Relaxed point defects in ZrMoN (P4/nmm)

Each is one defect in a periodic cell, named by the atoms that it adds and removes. Nearby atoms may have rearranged, and its site needn't be the most stable one. Unless it was free, the lattice is the bulk crystal's, which may come from another functional.

One interstitial H atom (HMo16N16Zr16), relaxed in r2SCAN with the lattice free:
49
Lattice="-6.4295 -6.429 0.0007 -6.4295 6.429 0.0007 -6.4285 0 -7.8366" pbc="T T T"
N -13.657 -4.02 -6.797
N -10.433 -4.02 -6.786
N -16.864 -0.805 -6.779
N -13.65 -0.804 -6.782
N -10.434 -0.806 -6.779
N -7.22 -0.807 -6.783
N -13.651 2.409 -6.774
N -10.437 2.409 -6.787
Zr -12.04 -5.625 -6.598
Zr -15.257 -2.41 -6.606
Zr -12.04 -2.415 -6.598
Zr -8.829 -2.412 -6.595
Zr -15.258 0.8 -6.594
Zr -12.039 0.799 -6.589
Zr -8.828 0.799 -6.607
Zr -12.039 4.019 -6.589
Mo -10.415 -4.02 -4.584
Mo -13.645 -0.803 -4.578
Mo -10.422 -0.799 -4.576
Mo -7.215 -0.809 -4.578
Mo -13.649 2.409 -4.571
Mo -10.43 2.409 -4.579
Mo -7.236 2.409 -4.63
Mo -10.422 5.617 -4.576
Mo -8.824 -5.628 -3.26
Mo -8.824 -2.412 -3.26
Mo -5.605 -2.411 -3.257
Mo -12.035 0.8 -3.257
Mo -8.825 0.802 -3.262
Mo -8.825 4.016 -3.262
Mo -12.025 -2.372 -3.245
Mo -5.596 0.761 -3.245
H -6.387 2.409 -3.004
Zr -7.216 -4.02 -1.234
Zr -10.435 -0.803 -1.232
Zr -7.218 -0.807 -1.229
Zr -4.005 -0.809 -1.233
Zr -10.438 2.409 -1.235
Zr -7.238 2.409 -1.182
Zr -3.997 2.409 -1.222
Zr -7.218 5.625 -1.229
N -8.829 -2.413 -1.055
N -2.399 0.801 -1.056
N -5.613 -2.413 -1.046
N -12.043 0.802 -1.046
N -8.831 0.8 -1.049
N -5.611 0.798 -1.037
N -8.831 4.018 -1.049
N -5.611 4.02 -1.036

One interstitial He atom (HeMo24N24Zr24), relaxed in r2SCAN with the lattice free:
73
Lattice="6.44 0 7.8346 6.44 0 -7.8346 -6.44 9.6566 0" pbc="T T T"
N 5.646 2.396 -6.809
N 2.423 5.612 -6.806
Zr 4.037 4.009 -6.622
Zr 0.812 7.237 -6.636
Mo 2.418 2.396 -4.584
Mo 5.646 2.396 -4.61
Mo 2.42 5.618 -4.599
Mo -0.799 8.831 -4.607
Mo 2.424 8.831 -4.607
Mo 4.032 0.787 -3.288
Mo 7.252 0.785 -3.308
Mo 0.812 4.006 -3.274
Mo 4.032 4.006 -3.288
Mo 7.252 4.008 -3.308
Mo 0.812 7.222 -3.294
Mo 4.032 7.224 -3.289
Zr 2.407 2.396 -1.254
Zr 5.581 2.396 -1.334
Zr 8.924 2.396 -1.334
Zr -0.795 5.61 -1.258
Zr 2.42 5.61 -1.258
Zr 5.641 5.623 -1.27
Zr -4.02 8.839 -1.258
Zr -0.799 8.826 -1.27
Zr 2.423 8.826 -1.27
Zr 5.645 8.839 -1.258
N 7.252 0.703 -1.14
N 0.812 0.784 -1.07
N 4.036 0.788 -1.083
N 10.469 0.788 -1.083
N 0.812 4.009 -1.07
N 4.036 4.005 -1.083
N 7.252 4.09 -1.14
N -2.408 7.224 -1.079
N 0.812 7.221 -1.09
N 4.032 7.224 -1.079
He 7.252 2.396 -0.023
N 2.418 2.396 1.025
N -0.797 5.616 1.02
N 2.421 5.616 1.02
N 5.642 5.612 1.028
N -4.019 8.833 1.02
N -0.798 8.837 1.028
N 2.423 8.837 1.028
N 5.643 8.833 1.02
N 5.555 2.396 1.085
N 8.949 2.396 1.085
Zr 0.812 0.781 1.205
Zr 4.027 0.783 1.212
Zr 10.477 0.783 1.212
Zr 0.812 4.012 1.205
Zr 4.027 4.009 1.212
Zr -2.408 7.224 1.198
Zr 0.812 7.212 1.198
Zr 4.032 7.224 1.198
Zr 7.252 0.724 1.28
Zr 7.252 4.068 1.28
Mo 2.418 2.396 3.225
Mo -0.799 5.617 3.228
Mo 2.424 5.617 3.228
Mo 5.644 5.618 3.236
Mo -0.796 8.831 3.236
Mo 2.42 8.831 3.236
Mo 5.646 2.396 3.251
Mo 4.032 0.787 4.547
Mo 4.032 4.006 4.547
Mo 0.812 7.227 4.541
Mo 4.032 7.224 4.546
Mo 7.252 0.787 4.561
Zr 5.657 2.396 6.581
Zr 2.423 5.623 6.564
N 0.812 7.228 6.745
N 4.029 4.005 6.751

One interstitial C atom (CMo24N24Zr24), relaxed in r2SCAN with the lattice free:
73
Lattice="6.4119 0 7.9161 6.4118 0 -7.9161 -6.4118 9.615 0.0001" pbc="T T T"
N 5.597 2.402 -6.865
N 2.406 5.613 -6.836
Zr 0.806 7.219 -6.668
Zr 4.027 4.026 -6.615
Mo 2.406 8.844 -4.657
Mo 2.406 2.402 -4.58
Mo 5.647 2.402 -4.647
Mo 2.406 5.624 -4.614
Mo -0.797 8.811 -4.625
Mo 4.038 0.785 -3.296
Mo 7.284 0.865 -3.271
Mo 7.284 3.939 -3.271
Mo 0.773 4.019 -3.296
Mo 4.038 4.019 -3.296
Mo 0.8 7.226 -3.299
Mo 4.011 7.226 -3.299
Zr 2.406 2.402 -1.298
Zr -0.807 5.614 -1.258
Zr 2.406 5.613 -1.266
Zr 5.618 5.614 -1.258
Zr -4.006 8.806 -1.266
Zr -0.794 8.804 -1.258
Zr 5.605 8.804 -1.258
Zr 5.611 2.402 -1.236
Zr 2.406 8.799 -1.229
N 0.792 0.793 -1.094
N 4.019 0.793 -1.094
N 0.792 4.011 -1.094
N 4.019 4.011 -1.094
N -2.404 7.208 -1.068
N 0.803 7.21 -1.068
N 4.008 7.21 -1.068
N 7.218 0.793 -1.028
N 10.417 0.793 -1.028
Zr 8.817 2.402 -0.95
N 7.218 4.011 -1.028
N 2.406 2.402 0.856
N 2.406 5.621 1.026
N -4.006 8.798 1.026
N 5.626 2.402 1.051
N -0.8 5.612 1.067
N 5.612 5.612 1.067
N -0.8 8.807 1.067
N 2.406 8.805 1.08
N 5.611 8.807 1.067
Zr 0.8 0.791 1.187
Zr 4.012 0.791 1.187
N 8.817 2.402 1.222
Zr 0.8 4.013 1.187
Zr 4.012 4.013 1.187
Zr -2.407 7.219 1.248
Zr 0.806 7.2 1.248
Zr 4.005 7.2 1.248
Zr 7.196 0.777 1.301
Zr 10.439 0.777 1.301
Zr 7.196 4.026 1.301
Mo 2.406 2.402 2.948
Mo 5.576 2.402 3.269
Mo -0.797 5.607 3.291
Mo 2.406 5.574 3.259
Mo 5.608 5.607 3.291
Mo -0.803 8.811 3.291
Mo 2.406 8.795 3.303
Mo 7.185 0.785 4.62
Mo 3.939 0.865 4.645
Mo 3.939 3.939 4.645
Mo 0.8 7.193 4.617
Mo 4.011 7.193 4.617
C 2.406 2.402 4.883
Zr 5.612 2.402 6.68
Zr 2.406 5.619 6.687
N 0.803 7.208 6.848
N 4.005 4.011 6.888

One interstitial O atom (Mo24N24OZr24), relaxed in r2SCAN with the lattice free:
73
Lattice="6.481 0 7.8148 6.481 0 -7.8148 -6.481 9.6249 0" pbc="T T T"
N 5.637 2.404 -6.805
N 2.42 5.621 -6.789
Zr 4.02 4.017 -6.625
Zr 0.809 7.223 -6.605
O 7.29 2.404 -4.733
Mo 2.381 2.404 -4.605
Mo 5.329 2.404 -4.589
Mo 2.407 5.635 -4.59
Mo -0.827 8.832 -4.581
Mo 2.445 8.832 -4.581
Mo 7.29 0.854 -3.277
Mo 0.809 4.025 -3.251
Mo 7.29 3.954 -3.277
Mo 0.809 7.236 -3.269
Mo 4.05 7.217 -3.274
Mo 3.986 0.778 -3.249
Mo 3.986 4.031 -3.249
Zr 2.429 2.404 -1.252
Zr 5.666 2.404 -1.266
Zr 8.915 2.404 -1.266
Zr 5.664 5.617 -1.252
Zr -0.817 8.816 -1.252
Zr 2.435 8.816 -1.252
Zr -0.801 5.619 -1.229
Zr 2.42 5.619 -1.229
Zr -4.061 8.815 -1.229
Zr 5.68 8.815 -1.229
N 4.053 0.797 -1.074
N 7.29 0.788 -1.118
N 10.527 0.797 -1.074
N 4.053 4.011 -1.074
N 7.29 4.021 -1.118
N -2.431 7.217 -1.074
N 0.809 7.216 -1.069
N 4.05 7.217 -1.074
N 0.809 0.801 -1.027
N 0.809 4.008 -1.027
N 2.462 2.404 1.01
N 5.691 2.404 0.997
N 8.889 2.404 0.997
N -0.816 5.595 1.047
N 2.435 5.595 1.047
N 5.68 5.621 1.026
N -4.046 8.839 1.047
N -0.801 8.813 1.026
N 2.42 8.813 1.026
N 5.665 8.839 1.047
Zr 0.809 0.82 1.205
Zr 4.079 0.791 1.19
Zr 7.29 0.795 1.187
Zr 10.501 0.791 1.19
Zr 0.809 3.988 1.205
Zr 4.079 4.017 1.19
Zr 7.29 4.013 1.187
Zr -2.431 7.217 1.204
Zr 0.809 7.21 1.21
Zr 4.05 7.217 1.204
Mo 2.77 2.404 3.225
Mo 5.718 2.404 3.21
Mo -0.827 5.602 3.234
Mo 2.445 5.602 3.234
Mo 5.692 5.635 3.225
Mo -0.789 8.798 3.225
Mo 2.407 8.798 3.225
Mo 0.809 7.198 4.546
Mo 4.05 7.217 4.54
Mo 4.114 0.778 4.566
Mo 7.29 0.784 4.564
Mo 4.114 4.031 4.566
Zr 5.67 2.404 6.563
Zr 2.435 5.617 6.563
N 4.046 4.011 6.741
N 0.809 7.217 6.745

One interstitial Cl atom (ClMo24N24Zr24), relaxed in r2SCAN with the lattice free:
73
Lattice="6.4313 0.0039 7.861 6.4313 -0.0039 -7.861 -6.4313 9.7473 0.0052" pbc="T T T"
N 2.421 5.683 -6.863
N 5.663 2.454 -6.804
Zr 3.999 4.069 -6.674
Zr 0.815 7.284 -6.698
Mo 2.421 2.451 -4.672
Mo 2.421 5.672 -4.651
Mo 2.421 8.673 -4.659
Mo 5.648 2.473 -4.629
Mo -0.794 8.938 -4.616
Mo 4.056 0.832 -3.31
Mo 7.29 0.829 -3.291
Mo 0.798 4.081 -3.323
Mo 4.044 4.081 -3.323
Mo 7.209 4.155 -3.252
Mo 0.8 7.286 -3.277
Mo 4.042 7.286 -3.277
Zr 2.421 2.463 -1.56
Zr 8.852 2.456 -1.286
Zr -0.798 5.72 -1.292
Zr 2.421 5.696 -1.257
Zr 5.64 5.72 -1.292
Zr -4.01 8.973 -1.282
Zr -0.794 8.956 -1.291
Zr 2.421 8.963 -1.283
Zr 5.635 8.956 -1.291
Zr 5.609 2.461 -1.234
N 0.821 0.841 -1.067
N 4.02 0.841 -1.067
N 7.227 0.84 -1.11
N 10.477 0.84 -1.11
N 0.821 4.087 -1.103
N 4.02 4.087 -1.103
N 7.239 4.082 -1.084
N -2.406 7.334 -1.105
N 0.809 7.342 -1.094
N 4.032 7.342 -1.094
Cl 2.421 2.499 0.905
N 8.852 2.454 0.98
N -0.82 5.74 1.007
N 5.662 5.74 1.007
N 2.421 5.751 1.019
N -4.01 8.903 0.991
N -0.791 8.945 1.026
N 5.633 8.945 1.026
N 2.421 8.974 0.999
N 5.61 2.458 1.057
Zr 7.263 0.845 1.198
Zr 10.441 0.845 1.198
Zr 7.274 4.073 1.187
Zr 0.684 4.251 1.226
Zr 4.158 4.251 1.226
Zr -2.404 7.288 1.163
Zr 0.824 7.376 1.187
Zr 4.018 7.376 1.187
Zr 0.728 0.676 1.274
Zr 4.114 0.676 1.274
N 2.421 0.87 3.152
Mo 5.625 2.477 3.232
Mo -0.809 5.736 3.227
Mo 5.65 5.736 3.227
Mo 2.421 5.773 3.222
Mo -0.796 8.942 3.245
Mo 2.421 8.975 3.223
Mo 2.421 2.81 3.307
Mo 3.983 0.833 4.57
Mo 7.217 0.836 4.551
Mo 4.064 4.159 4.609
Mo 0.813 7.359 4.56
Mo 4.029 7.359 4.56
Zr 5.664 2.465 6.627
Zr 2.421 5.721 6.59
N 4.034 4.086 6.777
N 0.816 7.338 6.756

One interstitial F atom (FMo24N24Zr24), relaxed in r2SCAN with the lattice free:
73
Lattice="6.4117 -0.0048 7.8417 6.4117 0.0048 -7.8417 -6.4117 9.7156 -0.0059" pbc="T T T"
N 2.413 5.629 -6.853
N 5.667 2.412 -6.804
Zr 0.819 7.226 -6.662
Zr 4.003 4.015 -6.646
Mo 2.413 2.409 -4.645
Mo 5.64 2.386 -4.625
Mo 2.413 5.627 -4.631
Mo 2.414 8.826 -4.648
Mo -0.803 8.858 -4.633
Mo 4.025 0.789 -3.299
Mo 0.789 4.02 -3.289
Mo 4.038 4.02 -3.289
Mo 7.272 4.03 -3.309
Mo 0.808 7.237 -3.299
Mo 4.019 7.237 -3.299
Mo 7.18 0.715 -3.248
Zr 2.413 2.406 -1.474
Zr 8.825 2.405 -1.302
Zr -0.787 5.641 -1.285
Zr 2.413 5.631 -1.288
Zr 5.614 5.641 -1.285
Zr -3.998 8.893 -1.261
Zr -0.794 8.875 -1.285
Zr 2.414 8.869 -1.273
Zr 5.621 8.875 -1.285
Zr 5.592 2.407 -1.244
N 0.832 0.795 -1.074
N 3.995 0.795 -1.074
N 7.22 0.792 -1.082
N 10.43 0.792 -1.082
N 7.211 4.017 -1.122
N -2.39 7.247 -1.098
N 0.809 7.267 -1.104
N 4.018 7.267 -1.104
N 0.83 4.009 -1.041
N 3.997 4.009 -1.041
F 2.413 2.371 0.801
N 5.571 2.408 1.038
N 8.825 2.411 0.977
N -0.768 5.626 1.022
N 5.595 5.626 1.022
N 2.413 5.697 0.972
N -3.998 8.839 0.997
N -0.8 8.881 1.002
N 2.414 8.905 0.993
N 5.627 8.881 1.002
Zr 0.737 0.671 1.202
Zr 4.09 0.671 1.202
Zr 7.241 0.802 1.193
Zr 10.409 0.802 1.193
Zr 7.236 4.01 1.195
Zr 0.771 4.124 1.249
Zr 4.056 4.124 1.249
Zr -2.404 7.222 1.18
Zr 0.809 7.303 1.165
Zr 4.018 7.303 1.165
N 2.413 3.936 3.027
Mo 5.598 2.381 3.217
Mo -0.788 5.648 3.228
Mo 5.615 5.648 3.228
Mo 2.413 5.899 3.186
Mo -0.782 8.854 3.209
Mo 2.414 8.915 3.202
Mo 2.413 2.022 3.295
Mo 7.214 0.785 4.543
Mo 3.967 4.026 4.533
Mo 4.059 0.71 4.594
Mo 0.796 7.3 4.563
Mo 4.031 7.3 4.563
Zr 2.413 5.633 6.548
Zr 5.646 2.402 6.598
N 4.028 4.012 6.72
N 0.805 7.242 6.744

One interstitial B atom (BMo24N24Zr24), relaxed in r2SCAN with the lattice free:
73
Lattice="6.4163 0 7.9174 6.4163 0 -7.9175 -6.4163 9.6232 0.0001" pbc="T T T"
N 5.6 2.404 -6.865
N 2.407 5.617 -6.836
Zr 0.809 7.224 -6.672
Zr 4.032 4.033 -6.615
Mo 2.407 8.854 -4.659
Mo 2.407 2.404 -4.569
Mo 5.652 2.404 -4.646
Mo 2.407 5.629 -4.613
Mo -0.8 8.814 -4.624
Mo 4.043 0.784 -3.298
Mo 7.279 0.855 -3.274
Mo 0.771 4.024 -3.298
Mo 4.043 4.024 -3.298
Mo 7.279 3.953 -3.274
Mo 0.803 7.233 -3.301
Mo 4.011 7.233 -3.301
Zr 2.407 2.404 -1.292
Zr -0.812 5.619 -1.253
Zr 2.407 5.624 -1.264
Zr 5.626 5.619 -1.253
Zr -4.009 8.807 -1.263
Zr -0.79 8.812 -1.253
Zr 5.605 8.812 -1.253
Zr 5.63 2.404 -1.239
Zr 2.407 8.821 -1.233
N 0.792 0.794 -1.102
N 4.023 0.794 -1.102
N 0.792 4.014 -1.102
N 4.023 4.014 -1.102
N -2.406 7.214 -1.07
N 0.804 7.217 -1.07
N 4.01 7.217 -1.07
N 7.218 0.788 -1.015
N 10.429 0.788 -1.015
N 7.218 4.019 -1.015
Zr 8.824 2.404 -0.915
N 2.407 2.404 0.851
N 2.407 5.625 1.024
N -4.009 8.806 1.024
N 5.631 2.404 1.052
N -0.802 5.62 1.068
N 5.617 5.62 1.068
N -0.8 8.811 1.068
N 2.407 8.814 1.082
N 5.614 8.811 1.068
Zr 0.793 0.784 1.177
Zr 4.021 0.784 1.177
N 8.824 2.404 1.239
Zr 0.793 4.023 1.177
Zr 4.021 4.023 1.177
Zr -2.411 7.224 1.245
Zr 0.809 7.206 1.245
Zr 4.005 7.206 1.245
Zr 7.198 0.775 1.303
Zr 10.449 0.775 1.303
Zr 7.198 4.033 1.303
Mo 2.407 2.404 2.908
Mo 5.579 2.404 3.272
Mo -0.8 5.616 3.294
Mo 2.407 5.576 3.259
Mo 5.614 5.616 3.294
Mo -0.802 8.814 3.294
Mo 2.407 8.802 3.305
Mo 7.188 0.784 4.62
Mo 3.952 0.855 4.643
Mo 3.952 3.953 4.643
Mo 0.803 7.197 4.616
Mo 4.011 7.197 4.616
B 2.407 2.404 4.879
Zr 5.6 2.404 6.679
Zr 2.407 5.61 6.684
N 0.804 7.214 6.848
N 4.013 4.019 6.902

One interstitial Zn atom (Mo24N24ZnZr24), relaxed in r2SCAN with the lattice free:
73
Lattice="6.4555 0.0235 7.8254 6.4555 -0.0235 -7.8254 -6.4555 9.7775 0.0297" pbc="T T T"
N 5.636 2.391 -6.72
N 2.415 5.661 -6.722
Zr 0.802 7.269 -6.571
Zr 4.042 4.04 -6.545
Mo -0.893 8.812 -4.6
Mo 2.496 8.812 -4.6
Mo 2.449 2.405 -4.54
Mo 5.684 2.417 -4.537
Mo 2.413 5.642 -4.53
Mo 7.257 0.412 -3.505
Mo 4.051 0.763 -3.233
Mo 0.802 4.019 -3.214
Mo 4.024 4.065 -3.223
Mo 7.257 4.289 -3.167
Mo 0.802 7.238 -3.218
Mo 4.056 7.263 -3.203
N 7.257 2.338 -3.051
Zn 7.257 0.767 -1.165
Zr 2.399 2.409 -1.21
Zr 5.554 2.585 -1.202
Zr 8.96 2.585 -1.202
Zr -0.798 5.642 -1.185
Zr 2.401 5.642 -1.185
Zr 5.647 5.72 -1.166
Zr -4.064 8.95 -1.183
Zr 5.667 8.95 -1.183
N 4.006 0.794 -1.053
N 10.509 0.794 -1.053
Zr -0.942 8.778 -1.127
Zr 2.546 8.778 -1.127
N 0.802 0.795 -1.014
N 0.802 4.035 -0.996
N 4.009 4.067 -1.013
N 7.257 4.138 -0.97
N -2.46 7.275 -1
N 0.802 7.254 -1.019
N 4.064 7.275 -1
N 2.423 2.414 1.106
N 5.628 2.441 1.086
N 8.887 2.441 1.086
N -0.809 5.674 1.096
N 2.413 5.674 1.096
N 5.644 5.684 1.104
N -4.045 8.939 1.084
N -0.819 8.93 1.122
N 2.423 8.93 1.122
N 5.649 8.939 1.084
Zr 4.043 0.801 1.211
Zr 10.471 0.801 1.211
Zr 0.802 0.801 1.251
Zr 0.802 4.046 1.281
Zr 4.017 4.063 1.28
Zr 7.257 4.057 1.285
Zr -2.435 7.275 1.274
Zr 0.802 7.311 1.256
Zr 4.038 7.275 1.274
Zr 7.257 0.828 1.376
Mo 2.375 2.44 3.289
Mo 5.61 2.428 3.285
Mo -0.818 5.726 3.276
Mo 2.422 5.726 3.276
Mo 5.646 5.665 3.296
Mo -0.826 8.949 3.297
Mo 2.43 8.949 3.297
Mo 4.008 0.786 4.592
Mo 7.257 0.809 4.591
Mo 4.035 4.089 4.602
Mo 4.003 7.286 4.623
Mo 0.802 7.359 4.622
Zr 5.66 2.432 6.615
Zr 2.412 5.743 6.66
N 4.05 4.091 6.812
N 0.802 7.352 6.827

One interstitial Ni atom (Mo24N24NiZr24), relaxed in r2SCAN with the lattice free:
73
Lattice="6.4821 0 7.8355 6.4821 0 -7.8355 -6.4821 9.6921 0" pbc="T T T"
N 2.435 5.647 -6.798
N 5.658 2.421 -6.738
Zr 4.018 4.045 -6.614
Zr 0.813 7.212 -6.607
Mo 2.394 2.421 -4.581
Mo 2.413 5.673 -4.595
Mo -0.81 8.881 -4.569
Mo 2.437 8.881 -4.569
Mo 5.331 2.421 -4.442
Mo 7.296 0.797 -3.27
Mo 7.296 4.046 -3.27
Mo 0.813 4.056 -3.263
Mo 0.813 7.286 -3.279
Mo 4.054 7.267 -3.278
Mo 3.978 0.754 -3.216
Mo 3.978 4.089 -3.216
Zr -0.823 5.693 -1.259
Zr 2.45 5.693 -1.259
Zr -4.033 8.841 -1.259
Zr 5.659 8.841 -1.259
Zr 2.452 2.421 -1.205
Zr 5.685 2.421 -1.232
Zr 8.906 2.421 -1.232
Zr 5.679 5.648 -1.233
Zr -0.803 8.886 -1.233
Zr 2.43 8.886 -1.233
N 0.813 0.787 -1.12
N 7.296 0.812 -1.074
N 7.296 4.03 -1.074
N 0.813 4.055 -1.12
N -2.428 7.267 -1.071
N 0.813 7.284 -1.075
N 4.054 7.267 -1.071
N 4.053 0.805 -1.046
N 10.538 0.805 -1.046
N 4.053 4.037 -1.046
Zr 0.813 0.599 1.011
N 5.684 2.421 1.042
N 8.907 2.421 1.042
Zr 0.813 4.243 1.011
N 5.674 5.647 1.038
N -0.827 5.673 1.049
N 2.454 5.673 1.049
N -4.028 8.861 1.049
N -0.808 8.887 1.038
N 2.435 8.887 1.038
N 5.655 8.861 1.049
N 2.451 2.421 1.097
Zr 4.091 0.797 1.221
Zr 7.296 0.809 1.214
Zr 10.5 0.797 1.221
Zr 4.091 4.045 1.221
Zr 7.296 4.033 1.214
Zr -2.428 7.267 1.22
Zr 0.813 7.322 1.228
Zr 4.054 7.267 1.22
Ni 0.813 2.421 2.429
Mo 5.696 5.673 3.241
Mo -0.786 8.862 3.241
Mo 2.413 8.862 3.241
Mo 5.715 2.421 3.255
Mo -0.81 5.654 3.266
Mo 2.437 5.654 3.266
Mo 2.778 2.421 3.393
Mo 4.131 0.754 4.62
Mo 7.296 0.786 4.573
Mo 4.131 4.089 4.62
Mo 0.813 7.248 4.557
Mo 4.054 7.267 4.557
Zr 5.657 2.421 6.631
Zr 2.43 5.648 6.603
N 4.056 4.037 6.79
N 0.813 7.25 6.761

One interstitial S atom (Mo24N24SZr24), relaxed in r2SCAN with the lattice free:
73
Lattice="6.4342 -0.0011 7.9417 6.4322 0.0004 -7.94 6.4326 9.6505 -0.0001" pbc="T T T"
N 12.112 8.782 -6.875
Zr 7.404 0.622 -6.657
Zr 10.507 7.165 -6.695
Mo 8.877 5.595 -4.657
Mo 12.135 5.587 -4.66
Mo 8.878 2.349 -4.649
Mo 12.109 8.799 -4.644
Mo 5.625 2.406 -4.543
Mo 10.499 3.972 -3.358
Mo 7.282 0.749 -3.295
Mo 10.496 0.73 -3.339
Mo 4.054 0.759 -3.268
Mo 7.27 3.981 -3.276
Mo 10.507 7.2 -3.329
Mo 13.72 7.184 -3.317
Zr 12.129 2.341 -1.483
Zr 8.859 5.608 -1.357
Zr 8.874 2.335 -1.308
Zr 12.136 5.592 -1.321
Zr 15.335 5.584 -1.251
Zr 8.898 8.798 -1.305
Zr 12.111 8.801 -1.273
Zr 15.318 8.776 -1.301
Zr 5.673 2.358 -1.219
N 10.49 3.979 -1.235
Zr 5.674 5.577 -1.226
N 7.281 0.746 -1.078
N 10.492 0.735 -1.119
N 7.294 3.969 -1.064
N 13.711 3.976 -1.087
N 7.279 7.193 -1.096
N 10.502 7.19 -1.11
N 13.716 7.185 -1.093
N 4.069 0.736 -1.048
N 4.072 3.968 -0.902
Zr 10.376 4.098 0.932
S 12.119 2.345 1.035
N 8.887 2.359 1.027
N 8.867 5.607 1.014
N 12.102 5.589 1.026
N 8.927 8.762 1.036
N 12.114 8.791 1.044
N 15.291 8.762 1.034
N 2.469 2.351 1.087
N 5.686 2.35 1.055
N 5.685 5.585 1.063
N 15.35 5.611 1.056
Zr 10.39 0.616 1.229
Zr 7.268 0.746 1.241
Zr 4.094 0.75 1.247
Zr 7.249 3.963 1.223
Zr 7.285 7.168 1.244
Zr 10.51 7.226 1.199
Zr 13.709 7.205 1.24
Zr 4.093 3.965 1.278
Zr 13.842 4.079 1.254
N 10.503 3.969 2.986
Mo 5.706 2.346 3.263
Mo 8.956 2.417 3.256
Mo 8.95 5.526 3.266
Mo 12.051 5.518 3.265
Mo 8.9 8.765 3.287
Mo 12.114 8.774 3.281
Mo 15.318 8.795 3.282
Mo 7.296 0.745 4.605
Mo 7.321 3.97 4.631
Mo 13.708 7.179 4.62
Mo 10.507 7.158 4.651
Mo 10.491 3.976 4.925
Zr 8.886 2.358 6.733
Zr 12.111 8.792 6.673
N 7.293 0.741 6.833
N 10.505 7.199 6.878
